Relaxed structures: Fm-3m Ca(111) on C2/m Lu2Si2O7(110)

6 cells of Ca(111) on 3 of Lu2Si2O7(110), with [10-1] along [1-1-2]; the film is strained by −0.4% and −3.6% in the plane and +0.5% along its normal. The learned potential PET-MAD placed the film on the substrate, for up to three pairs of terminations. DFT then relaxed up to 6 Å on each side of the interface, with the rest of the substrate held and the rest of the film rigid, and the same atoms of each slab alone.

The interface (Ca24Lu24O84Si24), relaxed in r2SCAN+rVV10:
156
Lattice="-5.4037 5.4596 0 -8.6944 -5.4596 0 0 0 44.8" pbc="T T F"
O -9.086 -2.78 6.524
O -9.791 2.679 6.524
O -5.091 2.679 6.524
O -11.341 0.365 6.78
O -6.642 0.365 6.78
O -1.942 0.365 6.78
Lu -12.291 -1.463 7.181
Lu -7.592 -1.463 7.181
Lu -2.893 -1.463 7.181
Si -9.93 -3.809 7.439
Si -10.634 1.651 7.439
Si -5.934 1.651 7.439
O -11.047 -2.828 8.2
O -6.348 -2.828 8.2
O -7.052 2.632 8.2
O -8.972 -4.335 8.689
O -9.676 1.124 8.689
O -4.977 1.124 8.689
O -12.981 -1.112 9.131
O -8.282 -1.112 9.131
O -3.582 -1.112 9.131
Si -13.858 0.084 9.823
Si -9.159 0.084 9.823
Si -4.459 0.084 9.823
Lu -11.536 -2.468 10.29
Lu -6.837 -2.468 10.29
Lu -7.541 2.991 10.29
O -10.401 -0.593 10.616
O -5.702 -0.593 10.616
O -1.002 -0.593 10.616
O -7.546 -4.461 10.819
O -8.251 0.999 10.819
O -3.551 0.999 10.819
O -10.113 -3.196 11.9
O -5.413 -3.196 11.9
O -7.978 -1.536 11.919
O -3.279 -1.536 11.919
O -6.118 2.264 11.9
O -3.983 3.923 11.919
Lu -11.512 0.255 12.337
Lu -6.812 0.255 12.337
Lu -2.113 0.255 12.337
Si -9.185 -2.186 12.785
Si -4.486 -2.186 12.785
Si -5.191 3.274 12.785
O -10.113 -1.054 13.507
O -5.413 -1.054 13.507
O -6.118 4.406 13.507
O -8.458 -3.057 13.947
O -9.162 2.402 13.947
O -4.463 2.402 13.947
O -12.206 0.399 14.387
O -7.507 0.399 14.387
O -2.808 0.398 14.387
Si -7.73 -3.929 15.109
Si -8.434 1.531 15.109
Si -3.735 1.531 15.109
Lu -10.807 -0.91 15.557
Lu -6.108 -0.91 15.557
Lu -6.812 4.549 15.557
O -8.938 -4.578 15.975
O -6.803 -2.919 15.994
O -9.642 0.881 15.975
O -4.943 0.881 15.975
O -7.507 2.541 15.994
O -2.808 2.541 15.994
O -9.408 -1.667 17.142
O -4.709 -1.667 17.142
O -5.413 3.792 17.142
O -11.973 -0.008 17.16
O -7.274 -0.008 17.16
O -2.574 -0.008 17.16
Lu -10.103 -3.676 17.578
Lu -10.807 1.784 17.578
Lu -6.108 1.784 17.578
Si -13.181 -0.657 18.026
Si -8.481 -0.657 18.026
Si -3.782 -0.657 18.026
O -8.704 -4.985 18.748
O -9.408 0.475 18.748
O -4.709 0.475 18.748
O -12.453 -1.529 19.188
O -7.753 -1.529 19.188
O -3.054 -1.529 19.188
O -6.098 -3.533 19.628
O -6.803 1.927 19.628
O -2.103 1.927 19.628
Si -7.026 -2.4 20.35
Si -7.73 3.06 20.35
Si -3.031 3.06 20.35
Lu -10.103 0.618 20.799
Lu -5.404 0.618 20.799
Lu -0.704 0.618 20.799
O -8.233 -3.05 21.216
O -10.798 -1.39 21.235
O -6.098 -1.39 21.235
O -8.938 2.41 21.216
O -4.238 2.41 21.216
O -6.803 4.07 21.235
O -13.412 -0.118 22.303
O -8.665 -0.139 22.303
O -4.006 -0.131 22.351
O -6.519 1.512 22.434
O -11.229 1.463 22.491
O -1.844 1.506 22.46
Lu -4.676 -2.152 22.816
Lu -9.386 -2.124 22.807
Lu -5.38 3.339 22.825
Si -7.734 0.812 23.245
Si -12.502 0.825 23.275
Si -3.089 0.853 23.277
O -7.983 -3.451 23.979
O -8.631 1.967 23.966
O -3.98 2.028 23.981
O -12.005 -0.243 24.401
O -7.074 -0.177 24.359
O -2.474 -0.111 24.434
O -5.211 -1.962 24.897
O -9.894 -1.701 24.896
O -6.025 3.579 24.917
Si -6.214 -0.852 25.576
Si -11.046 -0.762 25.622
Si -1.594 -0.764 25.643
Lu -8.684 -3.109 25.98
Lu -9.219 2.241 25.99
Lu -4.706 2.267 26.007
O -5.294 0.247 26.329
O -0.711 0.377 26.383
O -10.448 0.53 26.403
O -7.259 -1.631 26.537
O -11.912 -1.754 26.574
O -2.63 -1.51 26.655
Ca -4.115 -0.464 28.285
Ca -0.407 0.303 28.712
Ca -10.689 1.077 28.743
Ca -11.628 -2.336 28.795
Ca -7.717 -1.383 28.763
Ca -7.012 2.311 28.995
Ca -9.538 -2.855 31.934
Ca -5.69 -1.961 31.906
Ca -4.696 1.655 31.89
Ca -1.993 -1.001 32.041
Ca -12.304 -0.163 32.006
Ca -8.49 0.709 32.049
Ca -7.47 -3.416 35.196
Ca -10.172 -0.686 35.196
Ca -6.373 0.224 35.196
Ca -2.574 1.134 35.196
Ca -9.075 2.954 35.196
Ca -5.276 3.864 35.196
Ca -9.156 -4.849 38.332
Ca -11.858 -2.119 38.332
Ca -8.059 -1.209 38.332
Ca -4.261 -0.299 38.332
Ca -10.761 1.521 38.332
Ca -6.962 2.431 38.332

The strained slab of Fm-3m Ca(111) alone (Ca24), relaxed in r2SCAN+rVV10:
24
Lattice="-5.4037 5.4596 0 -8.6944 -5.4596 0 0 0 23.04" pbc="T T F"
Ca -9.009 -5.038 6.779
Ca -11.708 -2.307 6.777
Ca -7.91 -1.397 6.777
Ca -4.115 -0.485 6.779
Ca -10.613 1.333 6.778
Ca -6.813 2.246 6.778
Ca -9.607 -2.81 9.922
Ca -5.809 -1.902 9.923
Ca -2.012 -0.988 9.924
Ca -12.307 -0.082 9.922
Ca -8.509 0.829 9.922
Ca -4.714 1.74 9.924
Ca -7.489 -3.344 13.127
Ca -10.191 -0.614 13.127
Ca -6.392 0.296 13.127
Ca -2.593 1.206 13.127
Ca -9.094 3.026 13.127
Ca -5.295 3.936 13.127
Ca -9.175 -4.777 16.263
Ca -11.877 -2.047 16.263
Ca -8.078 -1.137 16.263
Ca -4.279 -0.227 16.263
Ca -10.78 1.593 16.263
Ca -6.981 2.503 16.263
